Relaxed point defects in SiHf2GeO8 (I-4)

Each is one defect in a periodic cell, named by the atoms that it adds and removes. Nearby atoms may have rearranged, and its site needn't be the most stable one. Unless it was free, the lattice is the bulk crystal's, which may come from another functional.

One interstitial Cu atom (CuGe8Hf16O64Si8, charge +3, atomic moments summing to 1.9 μB), loosely relaxed in r2SCAN:
97
Lattice="-9.5773 0 0 0 -9.5773 0 -4.7887 -4.7887 10.4939" pbc="T T T"
Si -9.539 -9.547 0
Si -4.829 -0.029 0
Cu -2.397 -4.788 0.62
O -3.986 -5.96 0.721
O -0.807 -3.617 0.721
O -5.583 -8.379 0.817
O -0.782 -8.346 0.807
O -8.783 -6.007 0.837
O -5.586 -3.57 0.837
O -8.787 -1.197 0.817
O -4.01 -1.23 0.808
O -6.341 -6.101 1.729
O -8.027 -3.476 1.728
O -3.205 -8.265 1.751
O -7.991 -8.231 1.757
O -6.379 -1.346 1.758
O -1.586 -1.311 1.752
O -1.671 -5.997 1.912
O -3.119 -3.574 1.909
Ge -7.184 -9.576 2.595
Hf -9.562 -7.159 2.616
Hf -4.834 -7.235 2.642
Ge -7.183 -4.788 2.615
Hf -4.807 -2.414 2.614
Hf -9.532 -2.34 2.643
Ge -2.395 -9.576 2.677
Ge -2.397 -4.784 3.196
O -8.509 -10.354 3.479
O -3.725 -10.44 3.477
O -5.859 -8.798 3.478
O -10.643 -8.713 3.477
O -3.885 -5.654 3.521
O -8.508 -5.602 3.481
O -5.858 -3.974 3.48
O -10.481 -3.92 3.522
O -5.923 -11.211 4.425
O -10.775 -11.126 4.406
O -3.592 -8.026 4.406
O -8.445 -7.941 4.425
O -6.03 -6.412 4.411
O -10.944 -6.227 4.386
O -3.42 -3.348 4.385
O -8.337 -3.164 4.411
Si -7.154 -11.956 5.246
Hf -9.573 -9.557 5.237
Hf -4.794 -9.595 5.236
Si -7.213 -7.197 5.246
Si -11.917 -11.967 5.265
Si -2.448 -7.185 5.264
Hf -4.863 -4.843 5.272
Hf -9.504 -4.735 5.272
O -7.964 -10.748 6.044
O -6.403 -8.406 6.045
O -3.213 -10.816 6.064
O -11.155 -8.336 6.066
O -7.986 -5.986 6.084
O -3.246 -5.999 6.092
O -11.12 -3.575 6.094
O -6.382 -3.591 6.083
O -10.395 -10.626 6.988
O -5.601 -10.634 7.021
O -8.766 -8.519 7.022
O -3.972 -8.528 6.989
O -5.618 -5.868 7.007
O -10.392 -5.835 6.99
O -8.749 -3.709 7.007
O -3.975 -3.741 6.99
Ge -9.588 -11.958 7.843
Ge -4.783 -11.991 7.826
Hf -11.972 -9.576 7.84
Hf -7.184 -9.576 7.784
Ge -9.585 -7.162 7.826
Ge -4.779 -7.195 7.844
Hf -7.184 -4.789 7.815
Hf -11.972 -4.788 7.852
O -10.915 -12.766 8.718
O -6.128 -12.782 8.705
O -8.241 -11.158 8.704
O -6.127 -7.996 8.704
O -13.029 -6.386 8.717
O -8.24 -6.373 8.706
O -13.11 -11.123 8.755
O -10.835 -8.029 8.756
O -8.403 -13.629 9.644
O -10.837 -10.383 9.632
O -13.111 -8.771 9.632
O -5.965 -5.525 9.645
O -13.144 -13.564 9.654
O -10.802 -5.589 9.654
O -6.033 -10.389 9.762
O -8.336 -8.765 9.761
Hf -7.219 -12.197 10.43
Si -14.245 -9.602 10.442
Si -9.702 -9.551 10.441
Hf -7.15 -6.957 10.431
Hf -11.973 -11.997 10.476
Hf -11.974 -7.156 10.476

One interstitial Cu atom (CuGe8Hf16O64Si8, charge -1), relaxed in r2SCAN:
97
Lattice="-9.5773 0 0 0 -9.5773 0 -4.7887 -4.7887 10.4939" pbc="T T T"
Hf -2.346 -7.301 0.007
Hf -2.445 -2.274 0.006
O -0.759 -8.476 0.789
O -5.639 -8.365 0.777
O -8.763 -5.983 0.792
O -4.081 -6.049 0.773
Cu -2.389 -4.787 0.805
O -5.604 -3.593 0.792
O -0.707 -3.527 0.77
O -8.729 -1.211 0.776
O -4.031 -1.1 0.788
O -3.261 -8.301 1.744
O -1.561 -6.418 1.703
O -3.231 -3.158 1.706
O -1.53 -1.278 1.745
O -7.981 -8.238 1.751
O -6.397 -6.105 1.755
O -7.97 -3.471 1.753
O -6.388 -1.337 1.751
Ge -7.184 -9.576 2.597
Ge -2.394 -9.577 2.631
Hf -9.585 -7.199 2.588
Hf -4.839 -7.198 2.619
Hf -9.527 -2.378 2.619
Hf -4.785 -2.374 2.589
Ge -7.184 -4.788 2.673
Ge -2.399 -4.784 3.067
O -8.512 -10.361 3.474
O -3.717 -10.404 3.487
O -5.856 -8.792 3.475
O -10.65 -8.748 3.487
O -8.533 -5.619 3.478
O -5.836 -3.956 3.478
O -4.01 -5.734 3.607
O -10.36 -3.839 3.608
O -10.791 -11.117 4.443
O -3.577 -8.034 4.443
O -6.133 -6.392 4.423
O -10.807 -6.336 4.431
O -8.236 -3.183 4.422
O -3.559 -3.241 4.431
O -5.936 -11.16 4.458
O -8.432 -7.994 4.459
Hf -9.584 -9.577 5.24
Hf -4.784 -9.577 5.24
Hf -4.846 -4.844 5.247
Hf -9.525 -4.731 5.245
Si -11.962 -11.967 5.25
Si -7.122 -11.943 5.282
Si -7.246 -7.211 5.283
Si -2.405 -7.185 5.25
O -7.971 -10.752 6.069
O -3.203 -10.785 6.078
O -11.165 -8.368 6.078
O -6.397 -8.402 6.069
O -8.006 -6 6.122
O -3.204 -5.998 6.086
O -11.167 -3.579 6.087
O -6.366 -3.58 6.121
O -10.376 -10.629 7.017
O -5.605 -10.644 7.011
O -8.764 -8.512 7.013
O -3.993 -8.527 7.019
O -5.614 -5.87 7.001
O -10.389 -5.826 7.008
O -8.756 -3.707 7.001
O -3.982 -3.749 7.01
Ge -4.786 -11.984 7.843
Hf -11.971 -9.576 7.848
Ge -9.582 -7.167 7.838
Hf -11.973 -4.787 7.848
Ge -9.563 -11.961 7.874
Hf -7.183 -9.576 7.853
Ge -4.804 -7.192 7.874
Hf -7.184 -4.788 7.855
O -10.901 -12.778 8.712
O -6.11 -12.788 8.723
O -13.038 -11.165 8.702
O -8.214 -11.164 8.715
O -10.904 -7.986 8.702
O -6.153 -7.988 8.715
O -13.044 -6.374 8.711
O -8.26 -6.365 8.722
O -13.141 -13.572 9.637
O -8.403 -13.563 9.612
O -10.83 -10.376 9.626
O -5.941 -10.355 9.648
O -13.113 -8.777 9.625
O -10.805 -5.579 9.637
O -5.967 -5.588 9.613
O -8.42 -8.8 9.656
Si -9.622 -14.32 10.441
Si -14.323 -4.833 10.441
Hf -11.993 -11.971 10.478
Si -14.292 -9.555 10.461
Si -9.651 -9.599 10.464
Hf -11.952 -7.182 10.477

One interstitial Cu atom (CuGe8Hf16O64Si8, atomic moments summing to 0.9 μB), loosely relaxed in r2SCAN:
97
Lattice="-9.5773 0 0 0 -9.5773 0 -4.7887 -4.7887 10.4939" pbc="T T T"
Hf -2.363 -7.299 0.006
Hf -2.427 -2.277 0.005
O -5.628 -8.372 0.793
O -0.765 -8.436 0.797
O -4.078 -6.052 0.768
O -8.775 -5.983 0.804
Cu -2.388 -4.787 0.809
O -5.593 -3.593 0.805
O -0.71 -3.523 0.765
O -8.74 -1.205 0.791
O -4.026 -1.142 0.797
O -3.255 -8.306 1.745
O -7.987 -8.237 1.747
O -6.383 -1.337 1.747
O -1.536 -1.273 1.746
O -1.603 -6.359 1.781
O -6.392 -6.112 1.759
O -7.974 -3.465 1.757
O -3.19 -3.218 1.785
Ge -7.185 -9.575 2.589
Ge -2.394 -9.576 2.644
Hf -9.578 -7.192 2.594
Hf -4.828 -7.206 2.61
Hf -9.537 -2.369 2.609
Hf -4.794 -2.379 2.595
Ge -7.184 -4.788 2.658
Ge -2.401 -4.777 3.052
O -8.51 -10.364 3.469
O -3.719 -10.411 3.492
O -5.857 -8.79 3.468
O -10.648 -8.741 3.491
O -8.525 -5.612 3.485
O -5.843 -3.962 3.486
O -3.926 -5.673 3.553
O -10.443 -3.9 3.552
O -5.94 -11.178 4.446
O -10.771 -11.14 4.427
O -8.427 -7.976 4.445
O -3.596 -8.012 4.426
O -6.067 -6.397 4.422
O -10.868 -6.287 4.406
O -3.496 -3.29 4.405
O -8.302 -3.178 4.421
Hf -9.578 -9.571 5.238
Hf -4.79 -9.581 5.237
Si -11.944 -11.971 5.252
Si -7.146 -11.952 5.265
Si -7.223 -7.202 5.265
Si -2.423 -7.181 5.251
Hf -4.845 -4.831 5.261
Hf -9.525 -4.746 5.259
O -7.972 -10.754 6.061
O -3.202 -10.793 6.062
O -11.167 -8.36 6.062
O -6.397 -8.401 6.061
O -7.993 -5.991 6.101
O -3.22 -5.993 6.086
O -11.15 -3.583 6.086
O -6.379 -3.588 6.1
O -10.382 -10.631 7.007
O -5.603 -10.641 7.01
O -8.766 -8.515 7.013
O -3.987 -8.524 7.009
O -5.614 -5.864 7.008
O -10.389 -5.837 7
O -8.756 -3.713 7.009
O -3.982 -3.739 7.001
Ge -4.788 -11.98 7.847
Hf -11.971 -9.576 7.847
Hf -7.183 -9.576 7.849
Ge -9.58 -7.171 7.845
Ge -9.569 -11.961 7.871
Ge -4.799 -7.192 7.871
Hf -11.972 -4.787 7.852
Hf -7.185 -4.788 7.859
O -10.905 -12.778 8.715
O -6.115 -12.786 8.722
O -13.042 -11.16 8.708
O -8.221 -11.164 8.714
O -10.9 -7.991 8.709
O -6.147 -7.989 8.714
O -13.04 -6.374 8.714
O -8.253 -6.367 8.722
O -13.148 -13.571 9.641
O -8.396 -13.572 9.633
O -10.831 -10.376 9.628
O -13.112 -8.777 9.627
O -10.798 -5.581 9.642
O -5.973 -5.581 9.633
O -5.953 -10.359 9.665
O -8.41 -8.795 9.671
Si -9.613 -14.338 10.46
Hf -11.991 -11.974 10.478
Si -14.291 -9.555 10.458
Si -9.652 -9.598 10.461
Hf -11.954 -7.179 10.477
Si -14.332 -4.815 10.459

One interstitial Cu atom (CuGe8Hf16O64Si8, charge +2, atomic moments summing to 1 μB), loosely relaxed in r2SCAN:
97
Lattice="-9.5773 0 0 0 -9.5773 0 -4.7887 -4.7887 10.4939" pbc="T T T"
Si -9.543 -9.541 0.008
Si -4.827 -0.035 0.009
Cu -2.403 -4.803 0.545
O -4.091 -6.083 0.749
O -0.704 -3.492 0.749
O -5.622 -8.414 0.826
O -0.788 -8.337 0.809
O -8.791 -5.976 0.837
O -5.58 -3.598 0.836
O -8.747 -1.16 0.826
O -4.004 -1.237 0.811
O -7.982 -3.461 1.749
O -3.214 -8.28 1.754
O -8.01 -8.222 1.757
O -6.385 -6.114 1.751
O -6.36 -1.351 1.756
O -1.574 -1.293 1.755
O -1.667 -6.005 1.875
O -3.124 -3.555 1.873
Ge -7.184 -9.575 2.571
Hf -4.835 -7.221 2.614
Hf -9.579 -7.145 2.611
Ge -7.183 -4.787 2.638
Hf -9.531 -2.353 2.613
Hf -4.791 -2.425 2.609
Ge -2.394 -9.575 2.681
Ge -2.399 -4.778 3.113
O -8.502 -10.359 3.47
O -3.727 -10.438 3.476
O -5.866 -8.793 3.47
O -10.64 -8.712 3.476
O -3.869 -5.65 3.515
O -8.519 -5.594 3.491
O -5.845 -3.981 3.49
O -10.497 -3.922 3.517
O -5.924 -11.213 4.427
O -10.774 -11.128 4.404
O -3.592 -8.023 4.403
O -8.444 -7.94 4.427
O -6.026 -6.406 4.418
O -10.926 -6.242 4.382
O -3.436 -3.334 4.382
O -8.341 -3.171 4.417
Si -7.154 -11.96 5.246
Hf -9.568 -9.559 5.231
Hf -4.798 -9.593 5.23
Si -7.213 -7.195 5.247
Si -11.925 -11.966 5.256
Si -2.44 -7.185 5.254
Hf -4.851 -4.835 5.273
Hf -9.517 -4.742 5.273
O -7.963 -10.751 6.046
O -6.404 -8.404 6.047
O -3.211 -10.807 6.054
O -11.157 -8.346 6.055
O -7.984 -5.984 6.088
O -3.239 -6.001 6.088
O -11.127 -3.573 6.09
O -6.384 -3.595 6.085
O -10.389 -10.628 6.99
O -5.602 -10.637 7.017
O -8.766 -8.519 7.02
O -3.979 -8.526 6.991
O -5.615 -5.863 7.015
O -10.389 -5.837 6.994
O -8.752 -3.715 7.015
O -3.978 -3.739 6.994
Ge -4.787 -11.988 7.84
Hf -11.972 -9.576 7.841
Hf -7.183 -9.577 7.798
Ge -9.58 -7.165 7.839
Hf -7.185 -4.791 7.837
Ge -9.587 -11.96 7.851
Ge -4.779 -7.194 7.853
Hf -11.972 -4.788 7.856
O -10.912 -12.773 8.722
O -6.135 -12.777 8.713
O -8.235 -11.164 8.708
O -13.08 -11.141 8.732
O -10.862 -8.013 8.735
O -6.132 -7.99 8.708
O -13.031 -6.379 8.721
O -8.233 -6.381 8.716
O -13.155 -13.554 9.649
O -10.853 -10.379 9.627
O -13.095 -8.774 9.627
O -10.792 -5.598 9.649
O -8.407 -13.622 9.66
O -5.99 -10.35 9.736
O -8.372 -8.809 9.744
O -5.963 -5.534 9.663
Hf -7.234 -12.161 10.457
Hf -11.99 -11.984 10.477
Si -9.695 -9.616 10.479
Si -14.256 -9.536 10.479
Hf -11.958 -7.168 10.477
Hf -7.134 -7.001 10.464

One interstitial Cu atom (CuGe16Hf32O128Si16, charge +1), loosely relaxed in r2SCAN:
193
Lattice="9.5773 9.5773 0 -9.5773 9.5773 0 0 9.5773 10.4939" pbc="T T T"
Hf -2.396 2.399 0.003
Si -4.783 4.787 0.001
Si -0.007 4.791 0.001
Hf -2.393 7.178 0.002
Hf 2.378 7.187 0.002
Si -9.562 9.594 0.011
Si -4.807 9.559 0.01
Hf 2.406 11.969 0.005
Cu -2.39 14.358 0.505
O 0.791 3.587 0.821
O -0.8 5.994 0.826
O 3.973 5.984 0.847
O -3.997 8.361 0.816
O 0.798 8.374 0.823
O 5.574 8.382 0.819
O -5.606 10.762 0.825
O -0.791 10.778 0.819
O 3.987 10.783 0.823
O 8.785 10.793 0.817
O -4.081 13.118 0.772
O 0.811 13.173 0.849
O 5.587 13.161 0.826
O -0.714 15.613 0.771
O 3.996 15.567 0.822
O 0.816 17.969 0.825
O -1.589 3.453 1.771
O -3.2 6.125 1.771
O 1.579 6.126 1.775
O -6.366 8.241 1.768
O -1.583 8.249 1.771
O 3.2 8.244 1.768
O -8 10.913 1.769
O -3.218 10.884 1.752
O 1.582 10.917 1.77
O 6.37 10.907 1.771
O -6.389 13.032 1.77
O 3.208 13.031 1.775
O 1.598 15.701 1.769
O -1.571 17.85 1.752
O -1.638 13.023 1.897
O -3.16 15.725 1.883
Hf -0.006 2.4 2.625
Ge 2.388 4.792 2.633
Hf -4.783 7.177 2.625
Hf -0.005 7.183 2.626
Hf 4.771 7.181 2.632
Ge -7.183 9.577 2.612
Ge -2.39 9.575 2.641
Ge 2.391 9.581 2.62
Hf -4.821 11.945 2.618
Hf 0.005 11.986 2.638
Hf 4.792 11.973 2.626
Ge 2.4 14.365 2.633
Ge 7.183 14.366 2.627
Hf 0.032 16.788 2.619
Ge -2.399 19.159 2.641
Ge -2.406 14.384 2.923
O -1.059 5.6 3.479
O -3.733 8.767 3.478
O 1.058 8.773 3.48
O -5.856 10.378 3.48
O -1.062 10.407 3.484
O 3.73 10.38 3.479
O -3.82 13.529 3.512
O -8.526 13.559 3.481
O 1.072 13.555 3.499
O 5.849 13.554 3.479
O -5.857 15.177 3.497
O -0.968 15.2 3.51
O 3.738 15.174 3.481
O -3.726 18.323 3.484
O 1.067 18.355 3.48
O -1.056 19.965 3.479
O 1.189 6.388 4.427
O -1.197 7.991 4.421
O 3.614 7.962 4.432
O -3.595 11.164 4.421
O 1.179 11.188 4.431
O 5.986 11.163 4.42
O -6.005 12.758 4.431
O -1.254 12.837 4.434
O 3.602 12.766 4.428
O 8.385 12.768 4.421
O -3.512 15.879 4.421
O 1.218 15.973 4.43
O 5.981 15.963 4.421
O -1.189 17.567 4.421
O 3.606 17.559 4.43
O 1.183 20.751 4.43
Hf 0.003 4.787 5.241
Si -2.397 7.188 5.241
Si 2.392 7.181 5.247
Hf 0.004 9.58 5.245
Hf 4.786 9.573 5.245
Si 2.398 11.971 5.247
Hf 4.787 14.366 5.242
Hf 0.005 19.158 5.248
Hf 4.785 19.152 5.248
Si -2.391 21.543 5.24
Si -2.414 11.972 5.261
Hf -4.827 14.344 5.278
Hf 0.041 14.382 5.278
Si -2.367 16.756 5.261
Si 2.409 16.769 5.259
Si 2.38 21.54 5.26
O 1.599 8.387 6.065
O -1.592 10.782 6.068
O 3.193 10.767 6.066
O -3.212 13.167 6.088
O 1.611 13.173 6.081
O 6.388 13.173 6.059
O -6.397 15.557 6.079
O -1.569 15.565 6.091
O 3.203 15.562 6.077
O 7.979 15.557 6.059
O -3.198 17.942 6.063
O 1.604 17.97 6.075
O 6.385 17.968 6.065
O -1.596 20.339 6.063
O 3.184 20.338 6.075
O 1.588 22.748 6.077
O -0.814 8.526 7.009
O -3.982 10.644 7.01
O 0.809 10.633 7.015
O -5.607 13.299 7.023
O -0.808 13.312 7.017
O 3.991 13.311 7.022
O -8.778 15.42 7.022
O -3.977 15.42 7.012
O 0.822 15.432 7.022
O 5.601 15.434 7.007
O -5.595 18.098 7.015
O -0.807 18.087 7.009
O 3.981 18.096 7.021
O -3.973 20.204 7.009
O 0.807 20.215 7.022
O -0.811 22.874 7.006
Hf 7.184 14.366 7.817
Hf -2.389 19.135 7.85
Ge -0.009 7.187 7.862
Hf -2.398 9.597 7.85
Hf 2.395 9.577 7.862
Ge -0.006 11.969 7.864
Hf -7.177 14.372 7.869
Hf -2.393 14.365 7.878
Hf 2.39 14.359 7.869
Ge -4.78 16.76 7.862
Ge -0.001 16.758 7.878
Ge 4.784 16.759 7.874
Hf 2.393 19.154 7.872
Ge -4.779 21.544 7.861
Ge 4.789 21.549 7.88
Ge 0.005 21.552 7.877
O -1.343 11.166 8.718
O -3.455 12.781 8.73
O 1.322 12.776 8.725
O 3.448 15.949 8.731
O -6.108 15.955 8.723
O -1.334 15.95 8.731
O -8.248 17.569 8.721
O -3.445 17.566 8.717
O 1.33 17.574 8.731
O 6.123 17.588 8.718
O -6.117 20.741 8.721
O -1.337 20.721 8.717
O 3.457 20.735 8.731
O -3.43 22.352 8.712
O 1.342 22.361 8.732
O -1.36 25.536 8.712
O 3.51 13.568 9.65
O 5.89 15.184 9.649
O -1.097 23.123 9.642
O 1.278 24.741 9.65
O 1.207 10.377 9.666
O -1.209 13.57 9.676
O -3.581 15.162 9.674
O 1.194 15.168 9.674
O -5.997 18.354 9.666
O -1.201 18.357 9.672
O 3.579 18.356 9.672
O 8.394 18.381 9.663
O -3.608 19.928 9.662
O 1.205 19.955 9.673
O 5.987 19.955 9.671
O 3.594 23.14 9.673
Hf 2.367 11.96 10.491
Si 4.68 14.356 10.473
Hf -7.157 16.771 10.49
Hf 7.189 16.894 10.474
Si 0.007 19.149 10.489
Si 4.777 19.164 10.487
Hf -2.405 21.413 10.472
Si 0.107 23.954 10.472
